Relaxed structures from a DFT study of the asymmetric 52.2° grain boundary (3 -4 0)/(2 -11 10) (Σ75) in bcc Ta

They can include metastable forms and reference structures, such as a clean host or a free molecule. Learned potentials proposed many of the starting structures, and made any amorphous part.

A form of the boundary (Ta277), relaxed in r2SCAN:
277
Lattice="9.9145 0 0.0084 -3.3048 16.5241 -0.0016 -1.2509 1.8172 30.826" pbc="T T T"
Ta -0.812 7.104 0.064
Ta 2.488 7.096 0.077
Ta 5.785 7.099 0.072
Ta 7.454 4.79 0.349
Ta 0.858 4.786 0.354
Ta 4.158 4.781 0.362
Ta 2.522 2.465 0.785
Ta 5.827 2.47 0.807
Ta 9.124 2.471 0.815
Ta 0.866 0.168 1.158
Ta 4.167 0.168 1.159
Ta 7.472 0.177 1.176
Ta -0.817 14.374 1.473
Ta 2.482 14.364 1.476
Ta 5.793 14.361 1.479
Ta 0.774 12.062 1.993
Ta 4.068 12.056 1.994
Ta 7.381 12.062 1.999
Ta -0.903 9.794 2.264
Ta 2.406 9.779 2.266
Ta 5.706 9.776 2.258
Ta 4.075 7.444 2.396
Ta 0.776 7.458 2.392
Ta 7.366 7.472 2.401
Ta -0.845 5.112 2.577
Ta 2.496 5.09 2.63
Ta 5.77 5.103 2.642
Ta 0.891 2.767 3.103
Ta 4.242 2.767 3.105
Ta 7.555 2.79 3.181
Ta 2.615 0.486 3.487
Ta 5.927 0.515 3.502
Ta 9.209 0.5 3.527
Ta -2.387 14.639 3.719
Ta 0.923 14.682 3.7
Ta 4.224 14.696 3.659
Ta -0.911 12.332 4.434
Ta 2.361 12.332 4.436
Ta 5.621 12.36 4.404
Ta 0.672 10.053 4.619
Ta 3.96 10.052 4.62
Ta 7.252 10.096 4.631
Ta 2.336 7.73 4.717
Ta -0.962 7.79 4.707
Ta 5.609 7.763 4.728
Ta 0.703 5.386 4.753
Ta 7.358 5.48 4.78
Ta 4.078 5.357 4.891
Ta 2.517 3.005 5.367
Ta 6.129 3.138 5.623
Ta -0.584 2.982 5.657
Ta 1.113 0.69 5.829
Ta 4.479 0.805 5.833
Ta 2.79 14.859 5.839
Ta 7.721 0.732 5.925
Ta -0.489 14.907 5.925
Ta 6.044 14.936 5.889
Ta 2.152 5.497 6.93
Ta 7.146 12.486 6.87
Ta -1.127 5.43 7.008
Ta 0.511 7.829 7.042
Ta 3.853 7.917 6.998
Ta 2.148 10.153 7.04
Ta 5.463 10.247 6.988
Ta 5.68 5.747 7.088
Ta 7.273 8.072 7.06
Ta -1.019 10.322 7.064
Ta 3.674 12.473 7.206
Ta 0.552 12.621 7.154
Ta 4.106 3.222 7.529
Ta 3.013 0.659 8.126
Ta -1.953 14.797 8.09
Ta 4.732 14.871 8.138
Ta -0.303 0.643 8.224
Ta 1.697 15.126 8.169
Ta 6.308 1.179 8.375
Ta 1.367 2.969 8.359
Ta 8.533 3.181 8.608
Ta 6.075 4.133 9.163
Ta 3.384 5.283 9.224
Ta 0.511 5.682 9.246
Ta 7.748 6.52 9.32
Ta 5.141 7.48 9.376
Ta 2.23 8.043 9.366
Ta -0.487 8.836 9.493
Ta 6.765 9.735 9.464
Ta 3.877 10.353 9.477
Ta 1.121 11.134 9.612
Ta -1.573 11.998 9.608
Ta 5.528 12.635 9.739
Ta 2.747 13.379 10.045
Ta -0.089 14.262 10.168
Ta -2.998 15.029 10.46
Ta 4.161 15.829 10.511
Ta 1.934 0.777 10.627
Ta 1.434 16.59 10.621
Ta 3.764 2.939 10.748
Ta 9.199 1.59 10.85
Ta 6.525 2.303 11.073
Ta 1.059 3.834 11.188
Ta 8.212 4.647 11.34
Ta 5.448 5.429 11.517
Ta 2.691 6.238 11.604
Ta -0.035 7.01 11.667
Ta 7.139 7.772 11.746
Ta 4.389 8.581 11.801
Ta 1.641 9.34 11.847
Ta -1.123 10.087 11.911
Ta 6.034 10.864 11.972
Ta 3.292 11.603 12.1
Ta 0.53 12.348 12.192
Ta -2.229 13.11 12.329
Ta 4.894 13.877 12.487
Ta 2.11 14.622 12.631
Ta -0.629 15.432 12.726
Ta -3.391 16.24 12.897
Ta 3.732 16.944 13.047
Ta 4.294 1.247 13.112
Ta 1.576 2.027 13.201
Ta 8.728 2.791 13.379
Ta 5.984 3.555 13.535
Ta 3.244 4.306 13.56
Ta 0.489 5.109 13.716
Ta 7.644 5.873 13.851
Ta 4.892 6.664 13.941
Ta 2.139 7.435 14.036
Ta -0.612 8.193 14.126
Ta 6.561 8.982 14.195
Ta 3.808 9.738 14.271
Ta 1.05 10.506 14.367
Ta -1.691 11.275 14.447
Ta 5.472 12.035 14.545
Ta 2.715 12.796 14.683
Ta -0.043 13.561 14.788
Ta -2.813 14.328 14.893
Ta 4.345 15.089 15.067
Ta 1.597 15.871 15.185
Ta -1.151 16.658 15.258
Ta -0.612 0.91 15.413
Ta 6.536 1.685 15.568
Ta 3.788 2.473 15.642
Ta 1.04 3.254 15.76
Ta 8.198 4.016 15.934
Ta 5.427 4.782 16.039
Ta 2.67 5.547 16.144
Ta -0.088 6.309 16.281
Ta 7.076 7.068 16.38
Ta 4.335 7.837 16.46
Ta 1.577 8.605 16.555
Ta -1.176 9.362 16.632
Ta 5.996 10.15 16.701
Ta 3.246 10.909 16.791
Ta 0.493 11.68 16.886
Ta -2.259 12.471 16.975
Ta 4.896 13.234 17.111
Ta 2.14 14.038 17.267
Ta -0.599 14.789 17.292
Ta -3.343 15.552 17.448
Ta 3.809 16.317 17.626
Ta 1.09 17.096 17.715
Ta 1.653 1.4 17.779
Ta 8.776 2.103 17.93
Ta 6.014 2.912 18.101
Ta 3.274 3.721 18.195
Ta 0.49 4.466 18.34
Ta 7.614 5.234 18.498
Ta 4.855 5.996 18.635
Ta 2.093 6.74 18.726
Ta -0.649 7.48 18.854
Ta 6.508 8.256 18.916
Ta 3.743 9.004 18.98
Ta 0.996 9.763 19.026
Ta -1.755 10.571 19.08
Ta 5.42 11.333 19.16
Ta 2.693 12.106 19.223
Ta -0.063 12.914 19.309
Ta -2.827 13.697 19.487
Ta 4.326 14.509 19.639
Ta -1.14 16.04 19.754
Ta -3.815 16.754 19.976
Ta 1.621 15.404 20.079
Ta 3.951 1.753 20.206
Ta 3.451 17.566 20.2
Ta 1.224 2.514 20.316
Ta 8.382 3.314 20.367
Ta 5.474 4.081 20.658
Ta 2.637 4.965 20.782
Ta -0.143 5.708 21.088
Ta 6.958 6.345 21.219
Ta 4.264 7.209 21.215
Ta 1.508 7.991 21.35
Ta 5.872 9.508 21.334
Ta -1.38 8.609 21.363
Ta 3.155 10.3 21.461
Ta 0.244 10.863 21.45
Ta -2.364 11.824 21.507
Ta 4.874 12.661 21.581
Ta 2.001 13.06 21.603
Ta -0.69 14.211 21.664
Ta -3.148 15.162 22.219
Ta 4.018 15.375 22.468
Ta -0.923 17.164 22.452
Ta 5.687 17.701 22.602
Ta 3.687 3.217 22.658
Ta 0.653 3.472 22.688
Ta 7.338 3.547 22.737
Ta 2.372 17.684 22.701
Ta 1.279 15.121 23.298
Ta 1.711 5.871 23.621
Ta 4.832 5.723 23.673
Ta -0.295 12.596 23.739
Ta 6.403 8.022 23.762
Ta -0.079 8.097 23.838
Ta 3.236 8.191 23.787
Ta -1.888 10.271 23.767
Ta 1.532 10.427 23.829
Ta 4.874 10.515 23.785
Ta 6.511 12.914 23.818
Ta 3.233 12.846 23.897
Ta -1.761 5.858 23.957
Ta -0.659 3.407 24.938
Ta 5.874 3.436 24.901
Ta -2.336 17.612 24.902
Ta 2.595 3.484 24.988
Ta 0.906 17.539 24.994
Ta 4.272 17.654 24.998
Ta -0.745 15.205 25.204
Ta 5.969 15.361 25.17
Ta 2.868 15.338 25.46
Ta 1.307 12.986 25.936
Ta -1.973 12.864 26.047
Ta -0.224 10.581 26.099
Ta 3.049 10.614 26.11
Ta 6.347 10.553 26.12
Ta 4.681 12.958 26.074
Ta -1.867 8.247 26.196
Ta 1.425 8.291 26.207
Ta 4.713 8.291 26.208
Ta -0.236 5.984 26.423
Ta 3.024 6.011 26.39
Ta 6.296 6.011 26.393
Ta 4.461 3.662 27.127
Ta 7.771 3.705 27.108
Ta 1.161 3.648 27.168
Ta -3.824 17.844 27.3
Ta -0.542 17.828 27.325
Ta 2.769 17.858 27.34
Ta -2.17 15.554 27.646
Ta 1.142 15.576 27.722
Ta 4.494 15.576 27.724
Ta -0.385 13.241 28.185
Ta 6.23 13.232 28.249
Ta 2.889 13.254 28.197
Ta -1.981 10.872 28.426
Ta 1.31 10.899 28.431
Ta 4.609 10.886 28.435
Ta 6.288 8.549 28.563
Ta -0.321 8.568 28.569
Ta 2.979 8.565 28.561
Ta -1.997 6.281 28.828
Ta 1.317 6.287 28.833
Ta 4.61 6.281 28.834
Ta -0.408 3.983 29.348
Ta 2.903 3.98 29.351
Ta 6.202 3.969 29.354
Ta -2.087 18.167 29.651
Ta 1.217 18.175 29.668
Ta 4.519 18.176 29.669
Ta -3.74 15.873 30.012
Ta -0.443 15.874 30.02
Ta 2.863 15.879 30.042
Ta -2.069 13.553 30.478
Ta 1.226 13.563 30.465
Ta 4.526 13.558 30.473
Ta 2.896 11.248 30.75
Ta -0.4 11.244 30.755
Ta 6.197 11.239 30.763

A form of the boundary (Ta289), relaxed in r2SCAN:
289
Lattice="9.9145 0 0.0068 -3.3048 16.5241 0.0004 4.8464 -5.4311 32.1553" pbc="T T T"
Ta 0 0 0
Ta 0.01 16.518 0.006
Ta -1.627 14.215 0.313
Ta 1.679 14.21 0.337
Ta 4.958 14.219 0.315
Ta 0.029 11.894 0.755
Ta 3.352 11.897 0.791
Ta 6.636 11.898 0.776
Ta -1.621 9.591 1.067
Ta 1.691 9.608 1.069
Ta 4.994 9.596 1.098
Ta 3.326 7.284 1.236
Ta 0.027 7.29 1.252
Ta 6.637 7.275 1.253
Ta 4.959 4.939 1.517
Ta 8.249 4.946 1.53
Ta 1.637 4.951 1.509
Ta -0.07 2.639 2.01
Ta 3.229 2.629 2.002
Ta 6.53 2.626 2.01
Ta 1.573 0.347 2.327
Ta 4.868 0.335 2.321
Ta 8.16 0.359 2.332
Ta 6.552 14.535 2.538
Ta -0.027 14.504 2.6
Ta 3.245 14.53 2.618
Ta -1.632 12.191 3.083
Ta 1.728 12.198 3.097
Ta 5.04 12.22 3.183
Ta 0.118 9.928 3.401
Ta 3.421 9.954 3.432
Ta 6.709 9.93 3.451
Ta 1.766 7.632 3.574
Ta 5.073 7.634 3.574
Ta 8.37 7.61 3.576
Ta 0.041 5.261 3.744
Ta 3.339 5.275 3.675
Ta 6.657 5.229 3.763
Ta 1.484 2.903 4.425
Ta 4.737 2.927 4.39
Ta 8.119 2.905 4.409
Ta 9.714 0.656 4.648
Ta 3.091 0.612 4.662
Ta 6.352 0.665 4.673
Ta -1.856 14.803 4.744
Ta 4.785 14.894 4.769
Ta 1.507 14.776 4.878
Ta -0.048 12.43 5.361
Ta 6.763 12.409 5.655
Ta 3.584 12.557 5.669
Ta 8.474 10.106 5.808
Ta 1.903 10.216 5.814
Ta 1.889 5.449 5.877
Ta 5.109 5.526 5.872
Ta 0.256 7.861 5.88
Ta 3.549 7.884 5.876
Ta 6.848 7.852 5.895
Ta 5.183 10.157 5.885
Ta 8.475 5.475 5.957
Ta 6.233 3.083 6.812
Ta -0.437 14.93 6.942
Ta 1.2 0.725 7.014
Ta 4.531 0.816 6.979
Ta 7.967 0.934 7.032
Ta 6.193 14.842 7.012
Ta 9.55 3.177 7.082
Ta 3.06 15.157 7.1
Ta 2.736 3.034 7.17
Ta 1.495 12.623 7.547
Ta 6.94 5.383 8.08
Ta 3.795 5.459 8.127
Ta 8.664 7.784 8.124
Ta 0.686 5.623 8.153
Ta 5.282 7.835 8.201
Ta 2.187 8.041 8.25
Ta 0.351 10.107 8.181
Ta 6.973 10.032 8.283
Ta 3.691 10.512 8.371
Ta -1.291 12.399 8.375
Ta 5.858 12.572 8.606
Ta 3.415 13.55 9.211
Ta 11.084 -1.431 9.272
Ta 8.401 -0.594 9.34
Ta 0.724 14.686 9.263
Ta 5.785 0.356 9.404
Ta 2.856 0.933 9.414
Ta 10.024 1.721 9.556
Ta 7.337 2.621 9.554
Ta 4.53 3.219 9.699
Ta 1.75 3.935 10.008
Ta 8.811 4.9 10.133
Ta 5.876 5.656 10.413
Ta 3.101 6.415 10.481
Ta 0.363 7.28 10.492
Ta 7.43 7.942 10.556
Ta 4.721 8.777 10.679
Ta 2.015 9.536 10.729
Ta 9.099 10.196 10.713
Ta 1.066 12.365 10.838
Ta 6.477 11.019 10.933
Ta 3.832 11.73 11.133
Ta 8.278 13.238 11.247
Ta 5.519 14.056 11.389
Ta 6.061 -1.684 11.571
Ta 3.301 -0.884 11.654
Ta 10.476 -0.114 11.716
Ta 7.736 0.658 11.8
Ta 4.988 1.451 11.898
Ta 2.234 2.173 12.025
Ta 9.379 2.946 12.112
Ta 6.626 3.719 12.266
Ta 3.831 4.478 12.41
Ta 1.028 5.247 12.53
Ta 8.193 6.063 12.649
Ta 5.417 6.873 12.811
Ta 2.616 7.605 12.897
Ta -0.119 8.394 12.971
Ta 7.072 9.187 13.067
Ta 4.297 9.901 13.204
Ta 1.546 10.698 13.248
Ta 8.747 11.461 13.336
Ta 6.013 12.226 13.492
Ta 3.268 12.977 13.617
Ta 0.523 13.715 13.658
Ta 10.997 -2.01 13.804
Ta 8.241 -1.244 13.911
Ta 5.49 -0.461 14.005
Ta 2.735 0.296 14.128
Ta 9.898 1.07 14.222
Ta 7.155 1.858 14.332
Ta 4.396 2.616 14.445
Ta 1.64 3.388 14.578
Ta 8.798 4.172 14.681
Ta 6.019 4.94 14.808
Ta 3.25 5.707 14.939
Ta 0.487 6.494 15.044
Ta 7.644 7.278 15.155
Ta 4.879 8.037 15.292
Ta 2.122 8.822 15.39
Ta 9.288 9.601 15.479
Ta 6.536 10.366 15.614
Ta 3.785 11.138 15.716
Ta 1.039 11.895 15.788
Ta 8.218 12.671 15.906
Ta 5.474 13.435 16.041
Ta 6.004 -2.337 16.112
Ta 3.26 -1.572 16.247
Ta 10.439 -0.797 16.365
Ta 7.694 -0.04 16.437
Ta 4.942 0.732 16.539
Ta 2.19 1.498 16.674
Ta 9.356 2.277 16.763
Ta 6.6 3.062 16.861
Ta 3.834 3.82 16.998
Ta 10.991 4.604 17.109
Ta 8.228 5.391 17.214
Ta 5.459 6.158 17.345
Ta 2.68 6.927 17.471
Ta 9.838 7.71 17.575
Ta 7.082 8.482 17.708
Ta 4.323 9.24 17.821
Ta 1.58 10.028 17.931
Ta 8.743 10.802 18.025
Ta 5.989 11.559 18.147
Ta 3.237 12.342 18.242
Ta 0.481 13.109 18.349
Ta 10.955 -2.616 18.495
Ta 8.21 -1.879 18.536
Ta 5.465 -1.127 18.66
Ta 2.731 -0.363 18.817
Ta 9.932 0.4 18.905
Ta 7.181 1.197 18.949
Ta 4.406 1.911 19.086
Ta 11.597 2.704 19.182
Ta 8.862 3.494 19.256
Ta 6.061 4.225 19.342
Ta 3.285 5.035 19.503
Ta 10.45 5.852 19.623
Ta 7.647 6.62 19.743
Ta 4.853 7.379 19.887
Ta 2.1 8.153 20.041
Ta 9.244 8.925 20.127
Ta 6.49 9.647 20.254
Ta 3.742 10.44 20.353
Ta 1.002 11.213 20.437
Ta 8.177 11.982 20.499
Ta 5.417 12.782 20.582
Ta 5.959 -2.958 20.764
Ta 3.2 -2.14 20.906
Ta 7.646 -0.631 21.02
Ta 5.001 0.08 21.22
Ta 10.412 -1.267 21.315
Ta 2.379 0.903 21.44
Ta 9.463 1.562 21.424
Ta 6.757 2.322 21.473
Ta 4.048 3.156 21.597
Ta 11.115 3.818 21.661
Ta 8.377 4.683 21.672
Ta 5.602 5.443 21.74
Ta 2.667 6.198 22.02
Ta 9.728 7.163 22.144
Ta 6.948 7.879 22.454
Ta 4.141 8.477 22.598
Ta 1.454 9.377 22.597
Ta 8.622 10.165 22.739
Ta 5.694 10.742 22.748
Ta 3.077 11.692 22.813
Ta 10.754 -3.588 22.89
Ta 8.063 -2.452 22.942
Ta 0.394 12.529 22.881
Ta 5.62 -1.474 23.547
Ta 12.769 -1.301 23.778
Ta 7.787 0.586 23.782
Ta 4.505 1.066 23.869
Ta 9.291 3.057 23.903
Ta 11.127 0.991 23.972
Ta 2.814 3.314 24.029
Ta 6.197 3.263 23.952
Ta 10.792 5.475 23.999
Ta 7.683 5.639 24.026
Ta 4.538 5.715 24.073
Ta 9.983 -1.524 24.606
Ta 8.742 8.064 24.983
Ta 8.418 -4.059 25.052
Ta 5.285 -3.744 25.141
Ta 1.928 7.922 25.07
Ta 3.512 10.164 25.121
Ta 10.278 10.373 25.139
Ta 11.915 -3.832 25.211
Ta 6.947 10.282 25.174
Ta 5.245 8.015 25.34
Ta 3.004 5.623 26.195
Ta 6.295 0.942 26.268
Ta 9.575 0.882 26.338
Ta 3.004 0.992 26.345
Ta 4.63 3.246 26.258
Ta 7.929 3.214 26.277
Ta 11.222 3.238 26.273
Ta 6.369 5.572 26.281
Ta 9.59 5.649 26.276
Ta 7.894 -1.459 26.484
Ta 4.715 -1.311 26.497
Ta 11.526 -1.331 26.792
Ta 9.971 -3.678 27.274
Ta 6.693 -3.796 27.384
Ta 13.334 -3.704 27.408
Ta 1.764 10.442 27.504
Ta 5.126 10.433 27.479
Ta 8.387 10.486 27.491
Ta 3.36 8.193 27.744
Ta 9.994 8.195 27.728
Ta 6.741 8.171 27.763
Ta 11.437 5.838 28.408
Ta 4.822 5.87 28.389
Ta 8.139 5.823 28.477
Ta 3.108 3.488 28.577
Ta 6.405 3.464 28.579
Ta 9.712 3.466 28.579
Ta 8.057 1.144 28.721
Ta 4.769 1.169 28.702
Ta 11.361 1.17 28.752
Ta 6.438 -1.122 28.97
Ta 9.75 -1.1 29.056
Ta 13.11 -1.093 29.07
Ta 8.233 -3.432 29.535
Ta 4.926 -3.437 29.615
Ta 11.505 -3.406 29.553
Ta 3.318 10.74 29.82
Ta 6.61 10.763 29.831
Ta 9.905 10.751 29.825
Ta 4.948 8.473 30.143
Ta 11.548 8.459 30.143
Ta 8.249 8.469 30.151
Ta 9.842 6.147 30.644
Ta 3.229 6.152 30.622
Ta 6.519 6.159 30.636
Ta 4.841 3.823 30.9
Ta 8.152 3.814 30.917
Ta 11.451 3.808 30.901
Ta 6.485 1.502 31.055
Ta 9.787 1.49 31.083
Ta 13.099 1.507 31.086
Ta 4.842 -0.8 31.377
Ta 8.127 -0.799 31.362
Ta 11.449 -0.795 31.398
Ta 6.52 -3.12 31.838
Ta 9.799 -3.111 31.816
Ta 13.105 -3.117 31.839
Ta 11.468 -5.42 32.147
